Relaxed structures from a DFT study of anatase TiO2 with 4 La for Ti and 2 O vacancies in 8 formula units; lowest arrangement found, stress-free

They can include metastable forms, forms that only their symmetry keeps from distorting, and reference structures, such as a clean host or a free molecule. Many lattices were held, and may come from another functional. Learned potentials proposed many of the starting structures, and made any amorphous part.

A crystal, started in the anatase structure (La2Ti2O7), relaxed in PBEsol with the lattice free:
{"group": "P2_1/c", "cell": {"a": 5.115, "b": 11.743, "c": 5.866, "beta": 94.42}, "sites": [["La", "4e", 0.1121, 0.1463, 0.3858], ["O", "2b", 0.5, 0, 0], ["O", "4e", 0.1266, 0.6956, 0.4653], ["O", "4e", 0.2019, 0.5533, 0.8816], ["O", "4e", 0.3668, 0.2061, 0.721], ["Ti", "4e", 0.3653, 0.6202, 0.6548]]}

A crystal, started in the anatase structure (La2Ti2O7), relaxed in r2SCAN+rVV10 with the lattice free:
{"group": "P2_1/c", "cell": {"a": 5.103, "b": 11.834, "c": 5.867, "beta": 94.31}, "sites": [["La", "4e", 0.1155, 0.1451, 0.3821], ["O", "2b", 0.5, 0, 0], ["O", "4e", 0.125, 0.6948, 0.4697], ["O", "4e", 0.2064, 0.5544, 0.8861], ["O", "4e", 0.3683, 0.2062, 0.7205], ["Ti", "4e", 0.3658, 0.6201, 0.6558]]}

A crystal, started in the anatase structure (La2Ti2O7), relaxed in LDA with the lattice free:
{"group": "P2_1/c", "cell": {"a": 5.066, "b": 11.673, "c": 5.778, "beta": 93.88}, "sites": [["La", "4e", 0.1113, 0.1449, 0.3783], ["O", "2b", 0.5, 0, 0], ["O", "4e", 0.131, 0.6976, 0.4691], ["O", "4e", 0.2042, 0.554, 0.8861], ["O", "4e", 0.3626, 0.2061, 0.7149], ["Ti", "4e", 0.369, 0.6215, 0.658]]}
